Relaxed crystal structures

Gd2PuO6 (Immm), relaxed in r2SCAN:
{"group": "Immm", "cell": {"a": 3.894, "b": 5.381, "c": 11.039}, "sites": [["Gd", "4i", 0, 0, 0.3365], ["Pu", "2a", 0, 0, 0], ["O", "4h", 0, 0.2714, 0.5], ["O", "8l", 0, 0.24, 0.1536]]}

Cs2PuO4 (I4/mmm), relaxed in r2SCAN:
{"group": "I4/mmm", "cell": {"a": 4.385, "c": 14.842}, "sites": [["Cs", "4e", 0, 0, 0.3473], ["Pu", "2a", 0, 0, 0], ["O", "4c", 0, 0.5, 0], ["O", "4e", 0, 0, 0.1263]]}

Cs2Pu2O7 (I4/mmm), relaxed in r2SCAN:
{"group": "I4/mmm", "cell": {"a": 4.23, "c": 23.539}, "sites": [["Cs", "4e", 0, 0, 0.3112], ["Pu", "4e", 0, 0, 0.0862], ["O", "2a", 0, 0, 0], ["O", "8g", 0, 0.5, 0.0903], ["O", "4e", 0, 0, 0.1678]]}

PuO3 (Pm-3m), relaxed in r2SCAN:
{"group": "Pm-3m", "cell": {"a": 4.091}, "sites": [["Pu", "1a", 0, 0, 0], ["O", "3d", 0.5, 0, 0]]}

Cs4Pu3O12 (I4/mmm), relaxed in r2SCAN:
{"group": "I4/mmm", "cell": {"a": 4.297, "c": 38.495}, "sites": [["Cs", "4e", 0, 0, 0.4393], ["Cs", "4e", 0, 0, 0.1358], ["Pu", "2a", 0, 0, 0], ["Pu", "4e", 0, 0, 0.3039], ["O", "4c", 0, 0.5, 0], ["O", "4e", 0, 0, 0.0491], ["O", "4e", 0, 0, 0.3521], ["O", "4e", 0, 0, 0.2586], ["O", "8g", 0, 0.5, 0.1925]]}

Pu2VO6 (P4/nmm), relaxed in r2SCAN:
{"group": "P4/nmm", "origin": 2, "cell": {"a": 3.787, "c": 16.342}, "sites": [["Pu", "2c", 0.25, 0.25, 0.0836], ["Pu", "2c", 0.25, 0.25, 0.7509], ["V", "2c", 0.25, 0.25, 0.3771], ["O", "2a", 0.75, 0.25, 0], ["O", "4f", 0.75, 0.25, 0.1683], ["O", "4f", 0.75, 0.25, 0.337], ["O", "2c", 0.25, 0.25, 0.4723]]}

RbPuO4 (Pmmm), relaxed in r2SCAN:
{"group": "Pmmm", "cell": {"a": 4.183, "b": 4.207, "c": 12.55}, "sites": [["Rb", "2t", 0.5, 0.5, 0.2163], ["Pu", "1a", 0, 0, 0], ["Pu", "1d", 0.5, 0, 0.5], ["O", "1b", 0.5, 0, 0], ["O", "1e", 0, 0.5, 0], ["O", "2q", 0, 0, 0.1436], ["O", "1c", 0, 0, 0.5], ["O", "1h", 0.5, 0.5, 0.5], ["O", "2s", 0.5, 0, 0.3555]]}

RbPuO4 (P4/mmm), relaxed in r2SCAN:
{"group": "P4/mmm", "cell": {"a": 4.163, "c": 6.271}, "sites": [["Rb", "1d", 0.5, 0.5, 0.5], ["Pu", "1a", 0, 0, 0], ["O", "2f", 0, 0.5, 0], ["O", "2g", 0, 0, 0.2886]]}

CsPuO4 (Pmmm), relaxed in r2SCAN:
{"group": "Pmmm", "cell": {"a": 4.19, "b": 4.221, "c": 13.453}, "sites": [["Cs", "2t", 0.5, 0.5, 0.2193], ["Pu", "1a", 0, 0, 0], ["Pu", "1d", 0.5, 0, 0.5], ["O", "1b", 0.5, 0, 0], ["O", "1e", 0, 0.5, 0], ["O", "2q", 0, 0, 0.1343], ["O", "1c", 0, 0, 0.5], ["O", "1h", 0.5, 0.5, 0.5], ["O", "2s", 0.5, 0, 0.3651]]}

CsPuO4 (P4/mbm), relaxed in r2SCAN:
{"group": "P4/mbm", "cell": {"a": 5.972, "c": 6.419}, "sites": [["Cs", "2b", 0, 0, 0.5], ["Pu", "2d", 0, 0.5, 0], ["O", "4g", 0.2274, 0.7274, 0], ["O", "4f", 0, 0.5, 0.2832]]}

Cs4Pu3O11 (C2/m), relaxed in r2SCAN:
{"group": "C2/m", "cell": {"a": 15.752, "b": 4.442, "c": 10.465, "beta": 104.26}, "sites": [["Cs", "4i", 0.2018, 0.5, 0.1091], ["Cs", "4i", 0.9615, 0.5, 0.3045], ["Pu", "2a", 0, 0, 0], ["Pu", "4i", 0.1826, 0, 0.3891], ["O", "2b", 0, 0.5, 0], ["O", "4i", 0.0986, 0, 0.9326], ["O", "4i", 0.0846, 0, 0.2042], ["O", "4i", 0.266, 0, 0.2958], ["O", "4i", 0.0987, 0, 0.4803], ["O", "4i", 0.2076, 0.5, 0.4249]]}

Cs4Pu3O12 (Immm), relaxed in r2SCAN:
{"group": "Immm", "cell": {"a": 12.826, "b": 4.288, "c": 14.784}, "sites": [["Cs", "8m", 0.3343, 0, 0.3368], ["Pu", "2a", 0, 0, 0], ["Pu", "4e", 0.3378, 0, 0], ["O", "2d", 0.5, 0, 0.5], ["O", "2b", 0, 0.5, 0.5], ["O", "4e", 0.1741, 0, 0], ["O", "4f", 0.3292, 0.5, 0], ["O", "4i", 0, 0, 0.1245], ["O", "8m", 0.3351, 0, 0.1231]]}

Cs4Pu3O12 (C2/m), relaxed in r2SCAN:
{"group": "C2/m", "cell": {"a": 15.962, "b": 4.298, "c": 12.813, "beta": 117.92}, "sites": [["Cs", "4i", 0.2008, 0.5, 0.2999], ["Cs", "4i", 0.8508, 0.5, 0.094], ["Pu", "2a", 0, 0, 0], ["Pu", "4i", 0.0117, 0, 0.3461], ["O", "2b", 0, 0.5, 0], ["O", "2c", 0, 0, 0.5], ["O", "4i", 0.1302, 0, 0.0676], ["O", "4i", 0.0146, 0, 0.1855], ["O", "4i", 0.0115, 0.5, 0.3392], ["O", "4i", 0.1403, 0, 0.4268], ["O", "4i", 0.8821, 0, 0.2643]]}
